Relaxed surfaces of Ag2InBS4 (I-4)

Miller indices refer to the conventional cell with roughly a = 5.6 Å, c = 10.1 Å. A slab's termination, or an adsorbate's site, needn't be the most stable one. Unless it was free, the lattice is the bulk crystal's, which may come from another functional.

A (110) slab (8 Ag, 4 B, 4 In and 16 S atoms), relaxed in RPBE with the first 8 atoms held:
32
Lattice="8.1596 0 0 0 10.3269 0 0 0 22.5596" pbc="T T F"
S 6.094 3.674 10.87
S 2.014 8.838 10.87
In 0 0 11.28
Ag 4.08 0 11.28
Ag 0 5.163 11.28
In 4.08 5.163 11.28
S 2.066 3.674 11.689
S 6.146 8.838 11.689
S 6.139 3.612 7.633
In 0.568 4.032 7.57
S 1.316 8.197 7.684
Ag 3.524 4.015 7.755
S 0.278 6.748 8.86
S 4.468 1.42 9.139
S 7.681 1.359 9.195
B 6.033 2.54 9.231
S 3.564 6.507 9.166
B 2.016 7.684 9.344
Ag 2.035 2.188 9.394
Ag 5.98 7.415 9.576
Ag 6.26 2.251 12.983
B 2.064 2.52 13.215
Ag 2.045 7.351 13.165
B 6.206 7.703 13.329
S 0.516 1.343 13.394
S 4.558 6.522 13.365
S 7.771 6.583 13.421
S 3.802 1.584 13.699
Ag 0.556 9.178 14.805
S 2.764 3.033 14.875
S 6.101 8.775 14.926
In 3.511 9.195 14.99

A (110) slab with C added as an adsorbate (8 Ag, 4 B, 1 C, 4 In and 16 S atoms), relaxed in RPBE with the first 20 atoms held:
33
Lattice="8.1596 0 0 0 10.3269 0 0 0 22.5596" pbc="T T F"
In 0.568 4.032 6.32
S 6.139 3.612 6.383
S 1.316 8.197 6.434
Ag 3.524 4.015 6.505
S 0.278 6.748 7.61
S 4.468 1.42 7.889
S 7.681 1.359 7.945
S 3.564 6.507 7.916
B 6.033 2.54 7.981
Ag 2.035 2.188 8.144
B 2.016 7.684 8.094
Ag 5.98 7.415 8.326
S 6.094 3.674 9.62
S 2.014 8.838 9.62
In 0 0 10.03
Ag 4.08 0 10.03
Ag 0 5.163 10.03
In 4.08 5.163 10.03
S 2.066 3.674 10.439
S 6.146 8.838 10.439
Ag 1.842 7.344 11.851
B 2.041 2.586 12.023
S 3.522 1.328 12.12
S 0.332 1.709 12.113
S 4.496 6.572 12.076
B 6.201 7.633 12.062
S 7.698 6.452 12.161
Ag 6.323 2.801 12.655
C 4.262 2.585 13.083
S 2.924 3.589 13.478
Ag 7.594 10.315 13.547
S 6.048 8.527 13.794
In 3.395 8.814 13.912

A (110) slab with C added as an adsorbate (8 Ag, 4 B, 1 C, 4 In and 16 S atoms), relaxed in RPBE with the first 20 atoms held:
33
Lattice="8.1596 0 0 0 10.3269 0 0 0 22.5596" pbc="T T F"
In 0.568 4.032 6.32
S 6.139 3.612 6.383
S 1.316 8.197 6.434
Ag 3.524 4.015 6.505
S 0.278 6.748 7.61
S 4.468 1.42 7.889
S 7.681 1.359 7.945
S 3.564 6.507 7.916
B 6.033 2.54 7.981
Ag 2.035 2.188 8.144
B 2.016 7.684 8.094
Ag 5.98 7.415 8.326
S 6.094 3.674 9.62
S 2.014 8.838 9.62
In 0 0 10.03
Ag 4.08 0 10.03
Ag 0 5.163 10.03
In 4.08 5.163 10.03
S 2.066 3.674 10.439
S 6.146 8.838 10.439
Ag 6.437 2.329 11.701
Ag 2.162 7.382 11.928
S 3.777 1.474 12.049
B 2.102 2.51 11.95
S 0.555 1.32 12.122
S 4.582 6.493 12.116
B 6.184 7.727 12.093
S 7.803 6.658 12.223
Ag 0.569 8.828 13.747
S 6.045 8.823 13.674
C 3.533 1.539 13.804
S 2.376 2.798 13.937
In 3.482 9.396 14.084

A (110) slab with C added as an adsorbate (8 Ag, 4 B, 1 C, 4 In and 16 S atoms), relaxed in RPBE with the first 20 atoms held:
33
Lattice="8.1596 0 0 0 10.3269 0 0 0 22.5596" pbc="T T F"
In 0.568 4.032 6.32
S 6.139 3.612 6.383
S 1.316 8.197 6.434
Ag 3.524 4.015 6.505
S 0.278 6.748 7.61
S 4.468 1.42 7.889
S 7.681 1.359 7.945
S 3.564 6.507 7.916
B 6.033 2.54 7.981
Ag 2.035 2.188 8.144
B 2.016 7.684 8.094
Ag 5.98 7.415 8.326
S 6.094 3.674 9.62
S 2.014 8.838 9.62
In 0 0 10.03
Ag 4.08 0 10.03
Ag 0 5.163 10.03
In 4.08 5.163 10.03
S 2.066 3.674 10.439
S 6.146 8.838 10.439
Ag 6 2.207 11.754
B 2.024 2.557 12.025
Ag 2.218 7.701 11.962
S 0.383 1.439 12.112
B 5.599 8.142 12.077
S 4.556 6.606 12.156
S 3.607 1.471 12.256
S 0.334 6.129 12.506
Ag 0.326 9.343 13.418
C 1.19 5.187 13.575
S 1.912 3.722 13.695
S 5.914 8.978 13.657
In 3.214 9.706 13.905

A (110) slab (8 Ag, 4 B, 4 In and 16 S atoms), relaxed in RPBE with the first 20 atoms held:
32
Lattice="8.1596 0 0 0 10.3269 0 0 0 22.5596" pbc="T T F"
In 0.568 4.032 6.32
S 6.139 3.612 6.383
S 1.316 8.197 6.434
Ag 3.524 4.015 6.505
S 0.278 6.748 7.61
S 4.468 1.42 7.889
S 7.681 1.359 7.945
S 3.564 6.507 7.916
B 6.033 2.54 7.981
Ag 2.035 2.188 8.144
B 2.016 7.684 8.094
Ag 5.98 7.415 8.326
S 6.094 3.674 9.62
S 2.014 8.838 9.62
In 0 0 10.03
Ag 4.08 0 10.03
Ag 0 5.163 10.03
In 4.08 5.163 10.03
S 2.066 3.674 10.439
S 6.146 8.838 10.439
Ag 5.568 2.289 11.616
Ag 1.897 7.331 11.887
S 0.267 1.645 11.975
B 1.939 2.616 12.025
S 4.497 6.535 12.085
S 7.715 6.49 12.137
B 6.194 7.634 12.073
S 3.484 1.563 12.72
Ag 7.493 0.036 13.486
S 2.524 3.185 13.707
S 6.012 8.535 13.795
In 3.342 8.793 14.023
